Relaxed surfaces of In4Pd25Mo3 (P4mm)

Miller indices refer to the conventional cell with roughly a = 4.0 Å, c = 31.6 Å. A slab's termination, or an adsorbate's site, needn't be the most stable one. Unless it was free, the lattice is the bulk crystal's, which may come from another functional.

A (001) slab (8 In, 6 Mo and 50 Pd atoms), relaxed in r2SCAN with the first 40 atoms held:
64
Lattice="5.6109 0 0 0 5.6109 0 0 0 43.8705" pbc="T T F"
Pd 0 0 13.009
Mo 2.805 0 13.049
Mo 0 2.805 13.049
Pd 2.805 2.805 13.009
Pd 1.403 1.403 14.857
Pd 4.208 1.403 14.857
Pd 1.403 4.208 14.857
Pd 4.208 4.208 14.857
Pd 0 0 16.843
Pd 2.805 0 16.848
Pd 0 2.805 16.848
Pd 2.805 2.805 16.843
Pd 1.403 1.403 18.837
Pd 4.208 1.403 18.837
Pd 1.403 4.208 18.837
Pd 4.208 4.208 18.837
Pd 0 0 20.683
Mo 2.805 0 20.667
Mo 0 2.805 20.667
Pd 2.805 2.805 20.683
Pd 1.403 1.403 22.547
Pd 4.208 1.403 22.547
Pd 1.403 4.208 22.547
Pd 4.208 4.208 22.547
In 0 0 24.579
Pd 2.805 0 24.622
Pd 0 2.805 24.622
In 2.805 2.805 24.579
Pd 1.403 1.403 26.601
Pd 4.208 1.403 26.601
Pd 1.403 4.208 26.601
Pd 4.208 4.208 26.601
Pd 0 0 28.591
In 2.805 0 28.582
In 0 2.805 28.582
Pd 2.805 2.805 28.591
Pd 1.403 1.403 30.58
Pd 4.208 1.403 30.58
Pd 1.403 4.208 30.58
Pd 4.208 4.208 30.58
Pd 1.403 1.403 7.345
Pd 4.208 1.403 7.345
Pd 1.403 4.208 7.345
Pd 4.208 4.208 7.345
Mo 0 0 9.136
Mo 2.805 2.805 9.136
Pd 2.805 0 9.164
Pd 0 2.805 9.164
Pd 1.403 1.403 11.088
Pd 4.208 1.403 11.088
Pd 1.403 4.208 11.088
Pd 4.208 4.208 11.088
In 0 0 32.589
Pd 2.805 0 32.565
Pd 0 2.805 32.565
In 2.805 2.805 32.589
Pd 1.403 1.403 34.58
Pd 4.208 1.403 34.58
Pd 1.403 4.208 34.58
Pd 4.208 4.208 34.58
Pd 0 0 36.547
Pd 2.805 2.805 36.547
In 2.805 0 36.555
In 0 2.805 36.555

A (001) slab (8 In, 6 Mo and 50 Pd atoms), relaxed in r2SCAN with the first 40 atoms held:
64
Lattice="5.6109 0 0 0 5.6109 0 0 0 43.8792" pbc="T T F"
Pd 1.403 1.403 13.291
Pd 4.208 1.403 13.291
Pd 1.403 4.208 13.291
Pd 4.208 4.208 13.291
In 0 0 15.286
Pd 2.805 0 15.28
Pd 0 2.805 15.28
In 2.805 2.805 15.286
Pd 1.403 1.403 17.268
Pd 4.208 1.403 17.268
Pd 1.403 4.208 17.268
Pd 4.208 4.208 17.268
Pd 0 0 19.246
Pd 2.805 2.805 19.246
In 2.805 0 19.292
In 0 2.805 19.292
Pd 1.403 1.403 21.332
Pd 4.208 1.403 21.332
Pd 1.403 4.208 21.332
Pd 4.208 4.208 21.332
Mo 0 0 23.187
Pd 2.805 0 23.203
Pd 0 2.805 23.203
Mo 2.805 2.805 23.187
Pd 1.403 1.403 25.126
Pd 4.208 1.403 25.126
Pd 1.403 4.208 25.126
Pd 4.208 4.208 25.126
Pd 0 0 27.052
Mo 2.805 0 27.091
Mo 0 2.805 27.091
Pd 2.805 2.805 27.052
Pd 1.403 1.403 28.899
Pd 4.208 1.403 28.899
Pd 1.403 4.208 28.899
Pd 4.208 4.208 28.899
Pd 0 0 30.885
Pd 2.805 0 30.891
Pd 0 2.805 30.891
Pd 2.805 2.805 30.885
In 0 0 7.316
Pd 2.805 0 7.324
Pd 0 2.805 7.324
In 2.805 2.805 7.316
Pd 1.403 1.403 9.291
Pd 4.208 1.403 9.291
Pd 1.403 4.208 9.291
Pd 4.208 4.208 9.291
Pd 0 0 11.305
In 2.805 0 11.283
In 0 2.805 11.283
Pd 2.805 2.805 11.305
Pd 1.403 1.403 32.877
Pd 4.208 1.403 32.877
Pd 1.403 4.208 32.877
Pd 4.208 4.208 32.877
Pd 0 0 34.73
Mo 2.805 0 34.718
Mo 0 2.805 34.718
Pd 2.805 2.805 34.73
Pd 1.403 1.403 36.538
Pd 4.208 1.403 36.538
Pd 1.403 4.208 36.538
Pd 4.208 4.208 36.538
